Relaxed structures: P63/mmc Zr(10-10) on Cmcm HfTe5(010)

10 cells of Zr(10-10) on 3 of HfTe5(010), with [1-213] along [100]; the film is strained by +1.4% and −2.6% in the plane and +0.8% along its normal. The learned potential PET-MAD placed the film on the substrate, for up to three pairs of terminations. DFT then relaxed up to 6 Å on each side of the interface, with the rest of the substrate held and the rest of the film rigid, and the same atoms of each slab alone.

The interface (Hf12Te60Zr100), relaxed in r2SCAN+rVV10:
172
Lattice="-11.9834 0 0 -3.9945 -13.7101 0 0 0 40.32" pbc="T T F"
Te -13.988 -8.912 7.043
Te -9.994 -8.912 7.043
Te -5.999 -8.912 7.043
Te -13.984 -11.668 7.053
Te -9.989 -11.668 7.053
Te -5.995 -11.668 7.053
Te -11.984 -3.416 8.381
Te -7.99 -3.416 8.381
Te -3.995 -3.416 8.381
Hf -11.989 -10.28 8.734
Hf -7.994 -10.28 8.734
Hf -4 -10.28 8.734
Te -9.992 -5.984 9.077
Te -5.997 -5.984 9.077
Te -2.003 -5.984 9.077
Te -9.994 -0.87 9.079
Te -6 -0.87 9.079
Te -2.005 -0.87 9.079
Te -11.986 -12.823 10.276
Te -7.992 -12.823 10.276
Te -3.997 -12.823 10.276
Te -11.991 -7.738 10.274
Te -7.997 -7.738 10.274
Te -4.002 -7.738 10.274
Hf -9.984 -3.427 10.586
Hf -5.989 -3.427 10.586
Hf -1.995 -3.427 10.586
Te -13.985 -10.268 10.926
Te -9.991 -10.268 10.926
Te -5.996 -10.268 10.926
Te -11.983 -4.807 12.269
Te -7.989 -4.807 12.269
Te -3.994 -4.807 12.269
Te -11.983 -2.048 12.269
Te -7.989 -2.048 12.269
Te -3.994 -2.048 12.269
Te -11.983 -11.662 14.376
Te -7.989 -11.662 14.376
Te -3.994 -11.662 14.376
Te -11.983 -8.903 14.376
Te -7.989 -8.903 14.376
Te -3.994 -8.903 14.376
Te -9.971 -3.608 15.722
Te -1.935 -3.482 15.701
Hf -13.966 -10.328 15.946
Hf -5.985 -10.234 15.92
Hf -10.007 -10.343 15.97
Te -6.053 -3.792 16.041
Te -7.974 -1.517 16.144
Te -12.185 -5.748 16.245
Te -12.165 -0.873 16.31
Te -3.93 -0.877 16.338
Te -7.896 -6.321 16.629
Te -4.185 -6.051 16.888
Te -14.08 -12.874 17.111
Te -9.944 -7.992 17.486
Te -9.911 -12.857 17.609
Te -6.143 -12.24 17.756
Hf -3.835 -3.324 17.799
Hf -11.938 -3.299 17.859
Te -13.954 -8.205 17.995
Hf -8.246 -3.764 18.068
Te -11.996 -10.624 18.171
Te -5.705 -8.969 18.564
Te -9.995 -1.569 19.246
Te -10.422 -5.302 19.358
Zr -3.889 -6.886 19.714
Te -6.417 -2.115 19.667
Te -1.895 -4.733 19.763
Te -6.495 -5.543 19.913
Te -2.604 -1.322 19.851
Te -8.876 -10.366 20.002
Te -15.177 -11.401 20.055
Zr -9.237 -13.385 20.571
Zr -6.093 -11.582 20.566
Zr -13.332 -9.171 20.714
Zr -11.464 -11.473 20.873
Zr -4.243 -3.547 21.04
Zr -6.943 -8.428 21.065
Zr -11.97 -0.454 21.059
Zr -10.409 -3.311 21.499
Zr -8.838 -6.015 21.591
Zr -8.465 -0.895 21.667
Zr -4.048 -9.22 21.94
Zr -11.994 -5.959 21.938
Zr -10.067 -8.635 22.229
Zr -7.173 -3.529 22.228
Zr -1.329 -3.056 22.206
Zr -5.34 -6.255 22.492
Zr -2.92 -0.288 22.539
Zr -14.035 -12.106 22.558
Zr -8.39 -11.328 22.65
Zr -10.76 -12.809 23.644
Zr -12.286 -9.962 23.719
Zr -14.054 -7.223 23.799
Zr -6.175 -9.864 23.877
Zr -5.152 -1.75 23.925
Zr -11.083 -1.514 23.866
Zr -4.724 -12.608 23.987
Zr -3.47 -4.416 24.037
Zr -7.856 -7.325 24.094
Zr -9.605 -4.57 24.082
Zr -10.959 -7.24 24.894
Zr -12.492 -4.453 24.89
Zr -8.102 -1.812 24.897
Zr -3.214 -10 24.966
Zr -6.477 -4.523 25.03
Zr -9.318 -9.989 25.097
Zr -4.832 -7.217 25.131
Zr -2.078 -1.691 25.076
Zr -13.607 -12.651 25.198
Zr -7.75 -12.715 25.18
Zr -11.483 -11.343 26.824
Zr -5.491 -11.343 26.824
Zr -13.081 -8.601 26.824
Zr -7.089 -8.601 26.824
Zr -8.687 -5.859 26.824
Zr -2.695 -5.859 26.824
Zr -10.285 -3.117 26.824
Zr -4.293 -3.117 26.824
Zr -11.883 -0.374 26.824
Zr -5.891 -0.374 26.824
Zr -14.482 -11.333 27.815
Zr -8.491 -11.333 27.815
Zr -10.089 -8.591 27.815
Zr -4.097 -8.591 27.815
Zr -11.686 -5.849 27.815
Zr -5.695 -5.849 27.815
Zr -7.293 -3.107 27.815
Zr -1.301 -3.107 27.815
Zr -8.89 -0.365 27.815
Zr -2.898 -0.365 27.815
Zr -10.684 -12.72 29.629
Zr -4.692 -12.72 29.629
Zr -12.282 -9.978 29.629
Zr -6.29 -9.978 29.629
Zr -13.88 -7.236 29.629
Zr -7.888 -7.236 29.629
Zr -9.486 -4.494 29.629
Zr -3.494 -4.494 29.629
Zr -11.084 -1.752 29.629
Zr -5.092 -1.752 29.629
Zr -13.682 -12.712 30.608
Zr -7.69 -12.712 30.608
Zr -9.288 -9.97 30.608
Zr -3.296 -9.97 30.608
Zr -10.886 -7.228 30.608
Zr -4.894 -7.228 30.608
Zr -12.484 -4.486 30.608
Zr -6.492 -4.486 30.608
Zr -8.09 -1.744 30.608
Zr -2.098 -1.744 30.608
Zr -11.477 -11.353 32.361
Zr -5.485 -11.353 32.361
Zr -13.075 -8.611 32.361
Zr -7.083 -8.611 32.361
Zr -8.681 -5.869 32.361
Zr -2.689 -5.869 32.361
Zr -10.279 -3.127 32.361
Zr -4.287 -3.127 32.361
Zr -11.877 -0.385 32.361
Zr -5.885 -0.385 32.361
Zr -14.482 -11.347 33.315
Zr -8.49 -11.347 33.315
Zr -10.088 -8.605 33.315
Zr -4.096 -8.605 33.315
Zr -11.686 -5.863 33.315
Zr -5.694 -5.863 33.315
Zr -7.292 -3.121 33.315
Zr -1.3 -3.121 33.315
Zr -8.89 -0.379 33.315
Zr -2.898 -0.379 33.315

The strained slab of P63/mmc Zr(10-10) alone (Zr100), relaxed in r2SCAN+rVV10:
100
Lattice="-11.9834 0 0 -3.9945 -13.7101 0 0 0 25.6" pbc="T T F"
Zr -11.513 -11.341 6.841
Zr -5.518 -11.344 6.809
Zr -13.104 -8.589 6.809
Zr -7.114 -8.596 6.849
Zr -8.711 -5.856 6.814
Zr -2.721 -5.861 6.849
Zr -10.304 -3.111 6.829
Zr -4.314 -3.11 6.815
Zr -11.907 -0.361 6.841
Zr -5.915 -0.371 6.827
Zr -14.493 -11.322 7.724
Zr -8.486 -11.331 7.726
Zr -10.103 -8.584 7.725
Zr -4.094 -8.595 7.726
Zr -11.68 -5.846 7.725
Zr -5.705 -5.838 7.727
Zr -7.294 -3.107 7.723
Zr -1.307 -3.103 7.728
Zr -8.893 -0.365 7.729
Zr -2.907 -0.362 7.723
Zr -10.686 -12.693 9.51
Zr -4.701 -12.689 9.51
Zr -6.288 -9.954 9.513
Zr -12.29 -9.946 9.51
Zr -13.877 -7.212 9.511
Zr -7.896 -7.203 9.511
Zr -9.486 -4.466 9.511
Zr -3.502 -4.462 9.512
Zr -11.087 -1.726 9.513
Zr -5.096 -1.726 9.509
Zr -13.68 -12.69 10.499
Zr -7.69 -12.69 10.509
Zr -9.284 -9.946 10.499
Zr -3.294 -9.947 10.513
Zr -10.883 -7.205 10.51
Zr -4.892 -7.205 10.496
Zr -12.484 -4.464 10.502
Zr -6.489 -4.463 10.512
Zr -8.089 -1.72 10.506
Zr -2.095 -1.72 10.505
Zr -11.483 -11.318 12.326
Zr -5.491 -11.318 12.326
Zr -13.081 -8.576 12.326
Zr -7.089 -8.576 12.326
Zr -8.687 -5.834 12.326
Zr -2.695 -5.834 12.326
Zr -10.285 -3.092 12.326
Zr -4.293 -3.092 12.326
Zr -11.883 -0.35 12.326
Zr -5.891 -0.35 12.326
Zr -14.482 -11.309 13.316
Zr -8.491 -11.309 13.316
Zr -10.089 -8.567 13.316
Zr -4.097 -8.567 13.316
Zr -11.686 -5.825 13.316
Zr -5.695 -5.825 13.316
Zr -7.293 -3.083 13.316
Zr -1.301 -3.083 13.316
Zr -8.89 -0.341 13.316
Zr -2.898 -0.341 13.316
Zr -10.684 -12.696 15.131
Zr -4.692 -12.696 15.131
Zr -12.282 -9.954 15.131
Zr -6.29 -9.954 15.131
Zr -13.88 -7.212 15.131
Zr -7.888 -7.212 15.131
Zr -9.486 -4.47 15.131
Zr -3.494 -4.47 15.131
Zr -11.084 -1.728 15.131
Zr -5.092 -1.728 15.131
Zr -13.682 -12.687 16.11
Zr -7.69 -12.687 16.11
Zr -9.288 -9.945 16.11
Zr -3.296 -9.945 16.11
Zr -10.886 -7.203 16.11
Zr -4.894 -7.203 16.11
Zr -12.484 -4.461 16.11
Zr -6.492 -4.461 16.11
Zr -8.09 -1.719 16.11
Zr -2.098 -1.719 16.11
Zr -11.477 -11.329 17.863
Zr -5.485 -11.329 17.863
Zr -13.075 -8.586 17.863
Zr -7.083 -8.586 17.863
Zr -8.681 -5.844 17.863
Zr -2.689 -5.844 17.863
Zr -10.279 -3.102 17.863
Zr -4.287 -3.102 17.863
Zr -11.877 -0.36 17.863
Zr -5.885 -0.36 17.863
Zr -14.482 -11.323 18.817
Zr -8.49 -11.323 18.817
Zr -10.088 -8.581 18.817
Zr -4.096 -8.581 18.817
Zr -11.686 -5.839 18.817
Zr -5.694 -5.839 18.817
Zr -7.292 -3.097 18.817
Zr -1.3 -3.097 18.817
Zr -8.89 -0.355 18.817
Zr -2.898 -0.355 18.817
